Relaxed structures: Cmcm YGe(111) on Pna21 ZnCl2(100)

4 cells of YGe(111) on 3 of ZnCl2(100), with [10-1] along [001]; the film is strained by +4.6% and +1.6% in the plane and −0.8% along its normal. The learned potential PET-MAD placed the film on the substrate, for up to three pairs of terminations. DFT then relaxed up to 6 Å on each side of the interface, with the rest of the substrate held and the rest of the film rigid, and the same atoms of each slab alone.

The interface (72 Cl, 40 Ge, 40 Y and 36 Zn atoms), relaxed in r2SCAN+rVV10:
188
Lattice="6.0558 0 0 0 22.5921 0 0 0 44.8" pbc="T T F"
Cl 0.746 0.557 6.722
Cl 0.746 8.087 6.722
Cl 0.746 15.618 6.722
Cl 0.758 4.415 6.758
Cl 0.758 11.946 6.758
Cl 0.758 19.477 6.758
Cl 3.817 2.491 7.539
Zn 2.848 4.453 7.456
Cl 3.817 10.021 7.539
Zn 2.848 11.984 7.456
Cl 3.817 17.552 7.539
Zn 2.848 19.514 7.456
Zn 0.098 2.361 7.663
Zn 0.098 9.892 7.663
Zn 0.098 17.422 7.663
Cl 3.813 6.365 7.928
Cl 3.813 13.896 7.928
Cl 3.813 21.427 7.928
Cl 0.699 2.779 9.877
Cl 0.699 10.31 9.877
Cl 0.699 17.84 9.877
Cl 0.783 6.559 10.147
Zn 3.049 6.632 10.067
Cl 0.783 14.089 10.147
Zn 3.049 14.163 10.067
Cl 0.783 21.62 10.147
Zn 3.049 21.693 10.067
Cl 3.819 0.979 11.02
Cl 3.819 8.51 11.02
Cl 3.819 16.04 11.02
Zn 0.059 0.976 11.076
Cl 3.773 4.709 11.067
Zn 0.059 8.506 11.076
Cl 3.773 12.239 11.067
Zn 0.059 16.037 11.076
Cl 3.773 19.77 11.067
Cl 0.754 0.96 13.234
Zn 3.016 4.705 13.205
Cl 0.754 8.491 13.234
Zn 3.016 12.235 13.205
Cl 0.754 16.021 13.234
Zn 3.016 19.766 13.205
Cl 0.743 4.718 13.28
Cl 0.743 12.249 13.28
Cl 0.743 19.779 13.28
Cl 3.771 2.813 14.208
Cl 3.771 10.343 14.208
Cl 3.771 17.874 14.208
Zn 6.044 2.826 14.284
Cl 3.781 6.571 14.254
Zn 6.044 10.357 14.284
Cl 3.781 14.101 14.254
Zn 6.044 17.887 14.284
Cl 3.781 21.632 14.254
Cl 0.754 2.805 16.418
Zn 3.016 6.591 16.388
Cl 0.754 10.336 16.418
Zn 3.016 14.122 16.388
Cl 0.754 17.867 16.418
Zn 3.016 21.653 16.388
Cl 0.743 6.578 16.464
Cl 0.743 14.109 16.464
Cl 0.743 21.639 16.464
Cl 3.771 0.953 17.392
Cl 3.781 4.725 17.438
Cl 3.771 8.483 17.392
Cl 3.781 12.256 17.438
Cl 3.771 16.014 17.392
Cl 3.781 19.787 17.438
Zn 6.044 0.939 17.467
Zn 6.044 8.47 17.467
Zn 6.044 16.001 17.467
Cl 0.641 19.763 19.426
Cl 0.703 12.234 19.464
Zn 2.886 19.611 19.475
Cl 0.744 0.933 19.613
Cl 0.805 4.748 19.568
Cl 0.712 8.422 19.62
Zn 2.971 12.236 19.569
Cl 0.742 15.938 19.591
Zn 3.095 4.784 19.708
Cl 3.808 17.78 20.434
Cl 3.839 2.775 20.524
Zn 6.037 10.35 20.537
Zn 0.003 17.876 20.495
Zn 0.039 2.867 20.58
Cl 3.775 10.363 20.556
Cl 3.607 14.191 20.587
Cl 3.575 21.401 20.68
Cl 3.655 6.248 21.425
Cl 1.2 18.024 22.403
Cl 0.951 10.768 22.53
Cl 0.97 3.022 22.656
Zn 3.341 14.322 22.82
Zn 3.473 20.932 22.852
Cl 4.646 0.302 23.378
Cl 0.637 6.942 23.405
Cl 4.191 16.357 23.472
Cl 4.371 12.516 23.62
Zn 2.976 6.543 23.698
Cl 1.246 14.475 23.76
Cl 3.685 8.969 23.965
Cl 1.596 21.494 24.002
Cl 4.71 19.514 24.052
Zn 0.45 16.715 24.151
Zn 0.056 1.994 24.439
Cl 3.784 3.106 24.507
Zn 1.461 9.896 24.545
Y 3.125 0.643 25.674
Y 0.433 6.774 26.041
Y 3.819 17.805 26.041
Ge 3.444 6.189 26.074
Ge 1.803 11.739 26.174
Y 4.846 12.276 26.222
Ge 0.891 17.648 26.259
Ge 0.372 1.065 26.631
Y 0.558 20.52 26.627
Y 1.683 14.726 26.726
Y 3.404 9.114 26.763
Y 4.976 3.564 26.875
Ge 1.869 4.258 26.878
Ge 0.358 9.629 26.877
Ge 4.661 15.075 26.978
Ge 3.546 20.789 27.094
Ge 0.511 5.403 28.819
Ge 3.543 16.533 28.818
Ge 2.202 22.184 28.784
Ge 4.915 11.014 28.91
Y 5.083 0.215 28.972
Y 3.547 5.974 28.959
Y 1.902 11.521 29.011
Y 0.459 17.157 29.001
Y 2.054 2.559 29.329
Y 0.508 8.26 29.592
Y 5.031 13.86 29.597
Y 3.582 19.44 29.596
Ge 3.558 8.813 29.721
Ge 1.98 14.451 29.719
Ge 0.559 20.077 29.703
Ge 5.038 3.192 29.771
Ge 3.706 4.512 31.587
Ge 2.192 10.16 31.587
Ge 0.678 15.808 31.587
Ge 5.22 21.456 31.587
Y 0.692 5.08 31.742
Y 5.234 10.728 31.742
Y 3.72 16.376 31.742
Y 2.206 22.024 31.742
Y 5.29 1.78 32.355
Y 3.776 7.428 32.355
Y 2.262 13.076 32.355
Y 0.748 18.724 32.355
Ge 2.278 2.349 32.508
Ge 0.764 7.997 32.508
Ge 5.306 13.645 32.508
Ge 3.792 19.293 32.508
Ge 0.9 3.72 34.376
Ge 5.442 9.368 34.376
Ge 3.928 15.016 34.376
Ge 2.414 20.664 34.376
Y 3.92 4.269 34.535
Y 2.406 9.917 34.535
Y 0.892 15.565 34.535
Y 5.434 21.213 34.535
Y 2.453 0.976 35.12
Y 0.939 6.625 35.12
Y 5.481 12.272 35.12
Y 3.967 17.921 35.12
Ge 5.47 1.546 35.253
Ge 3.956 7.194 35.253
Ge 2.442 12.842 35.253
Ge 0.928 18.49 35.253
Ge 4.124 2.851 37.287
Y 1.133 3.532 37.291
Ge 2.61 8.499 37.287
Y 5.675 9.18 37.291
Ge 1.096 14.147 37.287
Y 4.161 14.828 37.291
Ge 5.637 19.795 37.287
Y 2.647 20.476 37.291
Y 5.612 0.261 37.816
Y 4.098 5.909 37.816
Y 2.584 11.557 37.816
Y 1.07 17.205 37.816
Ge 2.507 0.818 38.069
Ge 0.993 6.466 38.069
Ge 5.535 12.114 38.069
Ge 4.021 17.762 38.069

The strained slab of Cmcm YGe(111) alone (40 Ge and 40 Y atoms), relaxed in r2SCAN+rVV10:
80
Lattice="6.0558 0 0 0 22.5921 0 0 0 25.6" pbc="T T F"
Ge 4.876 0.337 6.782
Ge 3.363 5.985 6.782
Ge 1.849 11.633 6.782
Ge 0.334 17.282 6.782
Y 1.821 0.93 7.041
Y 0.308 6.577 7.041
Y 4.849 12.226 7.041
Y 3.334 17.874 7.041
Ge 1.79 3.984 7.517
Ge 0.276 9.632 7.516
Ge 4.817 15.281 7.517
Ge 3.304 20.928 7.517
Y 4.787 3.313 7.575
Y 3.273 8.961 7.575
Y 1.758 14.609 7.575
Y 0.245 20.257 7.576
Ge 0.427 5.315 9.611
Ge 4.968 10.963 9.611
Ge 3.455 16.611 9.611
Ge 1.941 22.259 9.611
Y 4.98 0.231 9.722
Y 3.466 5.879 9.722
Y 1.952 11.527 9.722
Y 0.438 17.175 9.722
Y 2.004 2.59 10.305
Y 0.49 8.238 10.305
Y 5.032 13.886 10.305
Y 3.517 19.534 10.305
Ge 5.034 3.128 10.47
Ge 3.52 8.776 10.47
Ge 2.006 14.424 10.47
Ge 0.492 20.072 10.47
Ge 3.664 4.497 12.339
Ge 2.151 10.145 12.339
Ge 0.636 15.793 12.339
Ge 5.178 21.441 12.339
Y 0.651 5.065 12.494
Y 5.193 10.713 12.494
Y 3.679 16.361 12.494
Y 2.165 22.009 12.494
Y 5.248 1.765 13.107
Y 3.734 7.413 13.107
Y 2.22 13.061 13.107
Y 0.706 18.709 13.107
Ge 2.236 2.334 13.26
Ge 0.722 7.982 13.26
Ge 5.264 13.63 13.26
Ge 3.75 19.278 13.26
Ge 0.859 3.705 15.127
Ge 5.401 9.353 15.127
Ge 3.886 15.001 15.127
Ge 2.373 20.649 15.127
Y 3.879 4.254 15.287
Y 2.365 9.902 15.287
Y 0.851 15.55 15.287
Y 5.393 21.198 15.287
Y 2.412 0.962 15.872
Y 0.897 6.61 15.872
Y 5.439 12.258 15.872
Y 3.925 17.906 15.872
Ge 5.429 1.531 16.005
Ge 3.915 7.179 16.005
Ge 2.401 12.827 16.005
Ge 0.887 18.475 16.005
Ge 4.082 2.836 18.038
Y 1.092 3.517 18.042
Ge 2.568 8.484 18.038
Y 5.634 9.165 18.042
Ge 1.054 14.132 18.038
Y 4.12 14.813 18.042
Ge 5.596 19.78 18.038
Y 2.606 20.462 18.042
Y 5.57 0.246 18.568
Y 4.056 5.894 18.568
Y 2.542 11.542 18.568
Y 1.028 17.19 18.568
Ge 2.466 0.803 18.82
Ge 0.952 6.451 18.82
Ge 5.493 12.099 18.82
Ge 3.979 17.747 18.82
